Relaxed structures from a DFT study of the aqueous cleavage of the Si-C bond of Si(OSiH3)3-CH3 (a cluster model of a low-k organosilicate) by water (helped by NH3); 3 further explicit waters

They can include metastable forms and fragments. Learned potentials proposed many of the starting structures.

The reactants' complex (1 C, 23 H, 1 N, 7 O and 4 Si atoms, singlet), relaxed in B3LYP-D4 in a continuum of water:
36
pbc="F F F"
Si 0.045 -1.19 2.829
O -0.716 -0.971 1.374
Si -0.644 -1.474 -0.19
O -0.013 -0.24 -1.053
Si 0.751 0.222 -2.435
O 0.381 -2.746 -0.267
Si 1.949 -3.238 -0.402
C -2.317 -1.94 -0.782
O -2.071 1.584 1.237
N 2.519 1.08 1.044
O 0.385 2.761 0.896
O -2.88 1.818 -1.376
O -0.628 3.526 -1.608
H 1.432 -1.66 2.601
H -0.698 -2.194 3.625
H 0.056 0.109 3.535
H 1.462 -0.947 -3.014
H -0.24 0.726 -3.413
H 1.731 1.281 -2.108
H 2.848 -2.059 -0.382
H 2.266 -4.13 0.736
H 2.116 -3.973 -1.677
H -2.719 -2.781 -0.196
H -3.009 -1.088 -0.686
H -2.28 -2.238 -1.842
H -1.822 0.656 1.398
H -1.197 2.04 1.165
H 2.4 0.193 0.552
H 3.332 1.537 0.625
H 2.782 0.848 2.005
H 1.173 2.124 0.961
H 0.597 3.499 1.487
H -2.721 0.97 -1.817
H -2.641 1.659 -0.428
H -0.204 3.284 -0.756
H -1.424 2.952 -1.638

The products' complex (1 C, 23 H, 1 N, 7 O and 4 Si atoms, singlet), relaxed in B3LYP-D4 in a continuum of water:
36
pbc="F F F"
Si -1.406 1.326 2.436
O -1.362 1.042 0.822
Si -0.493 0.947 -0.567
O -0.631 2.416 -1.297
Si -1.633 3.713 -1.422
O -1.274 -0.139 -1.517
Si -2.692 -0.892 -1.85
C -0.768 -2.605 1.002
O 3.007 -2.543 1.293
N 1.884 -1.823 -1.232
O 2.042 -0.09 1.994
O 2.98 2.161 -1.2
O 1.026 0.55 -0.363
H -2.731 1.902 2.769
H -0.343 2.284 2.829
H -1.224 0.059 3.185
H -2.927 3.311 -2.03
H -1.891 4.297 -0.082
H -0.974 4.721 -2.284
H -3.394 -0.175 -2.944
H -3.566 -0.922 -0.653
H -2.401 -2.278 -2.286
H -0.585 -3.419 1.719
H -0.669 -2.992 -0.023
H -1.781 -2.207 1.148
H 1.514 -0.856 -0.95
H 2.688 -1.671 1.643
H 1.111 -2.414 -1.553
H 2.323 -2.251 -0.389
H 2.576 -1.74 -1.982
H 2.702 0.582 2.218
H 1.647 0.204 1.121
H 2.224 1.582 -0.9
H 2.554 2.933 -1.599
H -0.036 -1.804 1.161
H 2.504 -3.21 1.784

An intermediate (1 C, 23 H, 1 N, 7 O and 4 Si atoms, singlet), relaxed in B3LYP-D4 in a continuum of water:
36
pbc="F F F"
Si 2.171 -2.192 2.516
O 1.007 -1.844 1.448
Si 0.005 -0.472 0.832
O -1.071 0.743 0.058
Si -2.684 0.653 -0.19
O -1.382 -1.326 1.287
Si -1.572 -2.823 1.934
C 0.803 0.786 1.976
O -0.597 -0.481 -3.086
N 0.227 2.793 -1.211
O 0.703 -0.736 -0.715
O -0.869 2.156 -3.753
O 2.615 1.205 -1.354
H 2.384 -3.665 2.553
H 1.834 -1.752 3.899
H 3.473 -1.557 2.159
H -3.056 1.849 -0.999
H -3.479 0.71 1.064
H -3.107 -0.545 -0.962
H -1.069 -3.902 1.05
H -3.038 -3.015 2.094
H -0.953 -2.96 3.276
H 0.559 0.539 3.023
H 1.902 0.75 1.89
H 0.477 1.818 1.787
H -0.159 -0.573 -2.202
H -1.451 -0.93 -2.993
H 1.286 -1.51 -0.693
H -0.306 2.088 -0.636
H 1.218 2.486 -1.233
H -0.153 2.762 -2.181
H 0.146 3.733 -0.815
H -0.784 1.187 -3.56
H -0.307 2.308 -4.528
H 1.993 0.475 -1.127
H 3.235 1.239 -0.61
